Relaxed structures: C2/m Gd3BiO3(100) on Fm-3m NaCl(100)

1 cell of Gd3BiO3(100) on 3 of NaCl(100), with [010] along [011]; the film is strained by −0.1% and −0.2% in the plane and +0.1% along its normal. The learned potential PET-MAD placed the film on the substrate, for up to three pairs of terminations. DFT then relaxed up to 6 Å on each side of the interface, with the rest of the substrate held and the rest of the film rigid, and the same atoms of each slab alone.

The interface (8 Bi, 21 Cl, 24 Gd, 21 Na and 24 O atoms), relaxed in r2SCAN+rVV10:
98
Lattice="3.9255 0 0 0 11.7764 0 0 0 56" pbc="T T F"
Cl 1.966 1.96 7.613
Cl 1.966 5.886 7.613
Cl 1.966 9.811 7.613
Na 0.003 -0.001 7.719
Na 0.003 3.925 7.719
Na 0.003 7.85 7.719
Na 1.974 1.968 10.427
Na 1.974 5.893 10.427
Na 1.974 9.819 10.427
Cl 0.003 -0.001 10.458
Cl 0.003 3.925 10.458
Cl 0.003 7.85 10.458
Na 0 0 13.225
Cl 1.963 1.963 13.225
Na 0 3.925 13.225
Cl 1.963 5.888 13.225
Na 0 7.851 13.225
Cl 1.963 9.814 13.225
Cl 0 0 16.001
Na 1.963 1.963 16.001
Cl 0 3.925 16.001
Na 1.963 5.888 16.001
Cl 0 7.851 16.001
Na 1.963 9.814 16.001
Na 0 0 18.776
Cl 1.963 1.963 18.776
Na 0 3.925 18.776
Cl 1.963 5.888 18.776
Na 0 7.851 18.776
Cl 1.963 9.814 18.776
Na 1.969 9.783 21.42
Cl 3.923 0.073 21.52
Cl 0.013 7.79 21.512
Na 1.978 1.946 21.598
Na 1.993 5.912 21.742
Cl 0.043 3.881 21.911
Cl 1.89 9.834 23.967
Na 3.831 11.543 24.32
Na 3.911 8.104 24.428
Cl 2.114 6.133 24.636
Na 0.624 3.949 24.781
Cl 1.883 1.519 25.115
O 1.294 4.138 27.01
Bi 3.457 9.289 27.454
Gd 1.387 6.414 27.627
Gd 1.486 0.048 27.717
Gd 3.273 3.491 27.935
O 3.444 1.159 28.126
O 3.341 5.689 28.383
O 1.41 7.035 29.787
O 1.467 11.547 29.994
Gd 1.432 9.214 30.153
Gd 3.428 0.885 30.466
Bi 1.42 3.426 30.607
Gd 3.373 6.25 30.608
O 3.399 8.796 31.239
O 3.405 0.841 32.733
Gd 3.404 3.238 33.374
Bi 1.438 6.188 33.35
Gd 3.405 8.776 33.477
Gd 1.441 0.385 33.799
O 1.44 9.848 33.85
O 1.442 2.524 34.211
O 3.404 3.939 35.559
O 3.405 8.391 35.908
Gd 3.403 6.076 35.965
Gd 1.441 9.463 36.288
Bi 3.406 0.278 36.412
Gd 1.44 3.223 36.395
O 1.441 5.628 37.032
O 1.442 9.464 38.531
Bi 3.401 3.035 39.149
Gd 1.441 0.085 39.172
Gd 1.442 5.623 39.275
O 3.403 6.695 39.649
Gd 3.404 9.009 39.597
O 3.405 11.147 40.01
O 1.441 0.786 41.357
O 1.443 5.238 41.707
Gd 1.441 2.923 41.764
Gd 3.403 6.31 42.086
Gd 3.403 0.07 42.194
Bi 1.443 8.902 42.21
O 3.404 2.474 42.831
O 3.404 6.292 44.322
Gd 3.404 8.785 44.898
Bi 1.44 11.655 44.907
Gd 3.403 2.383 45.051
Gd 1.439 5.869 45.396
O 1.44 3.523 45.537
O 1.442 8.029 45.697
O 3.403 9.384 47.087
O 3.404 2.12 47.447
Gd 3.405 11.548 47.603
Gd 1.44 3.251 47.747
Gd 1.44 8.723 47.794
Bi 3.403 5.811 48.212
O 1.443 10.91 48.413

The strained slab of C2/m Gd3BiO3(100) alone (8 Bi, 24 Gd and 24 O atoms), relaxed in r2SCAN+rVV10:
56
Lattice="3.9255 0 0 0 11.7764 0 0 0 34.56" pbc="T T F"
O 1.452 4.207 6.516
Bi 3.416 9.227 6.927
Gd 1.452 6.425 7.195
Gd 3.415 3.518 7.341
Gd 1.453 11.721 7.258
O 3.416 1.142 7.532
O 3.415 5.679 7.928
O 1.452 7.014 9.335
O 1.453 11.538 9.487
Gd 1.452 9.193 9.679
Gd 3.416 0.912 9.954
Bi 1.453 3.411 10.086
Gd 3.415 6.21 10.141
O 3.415 8.782 10.752
O 3.417 0.819 12.231
Bi 1.451 6.166 12.848
Gd 3.416 3.216 12.872
Gd 3.417 8.754 12.975
Gd 1.453 0.363 13.297
O 1.453 9.826 13.348
O 1.455 2.502 13.709
O 3.416 3.917 15.057
O 3.418 8.369 15.406
Gd 3.416 6.054 15.463
Gd 1.453 9.442 15.786
Bi 3.418 0.256 15.91
Gd 1.452 3.201 15.893
O 1.453 5.606 16.53
O 1.454 9.442 18.029
Bi 3.413 3.013 18.647
Gd 1.453 0.063 18.671
Gd 1.454 5.601 18.773
O 3.416 6.673 19.147
Gd 3.416 8.987 19.095
O 3.418 11.126 19.508
O 1.454 0.764 20.855
O 1.455 5.216 21.205
Gd 1.453 2.901 21.262
Gd 3.416 6.289 21.584
Gd 3.415 0.048 21.692
Bi 1.455 8.88 21.709
O 3.416 2.453 22.329
O 3.417 6.27 23.82
Gd 3.416 8.763 24.396
Bi 1.452 11.633 24.405
Gd 3.415 2.361 24.549
Gd 1.452 5.847 24.894
O 1.452 3.502 25.035
O 1.455 8.007 25.195
O 3.416 9.362 26.584
O 3.416 2.098 26.945
Gd 3.417 11.526 27.101
Gd 1.452 3.229 27.245
Gd 1.452 8.701 27.292
Bi 3.415 5.789 27.71
O 1.455 10.888 27.911
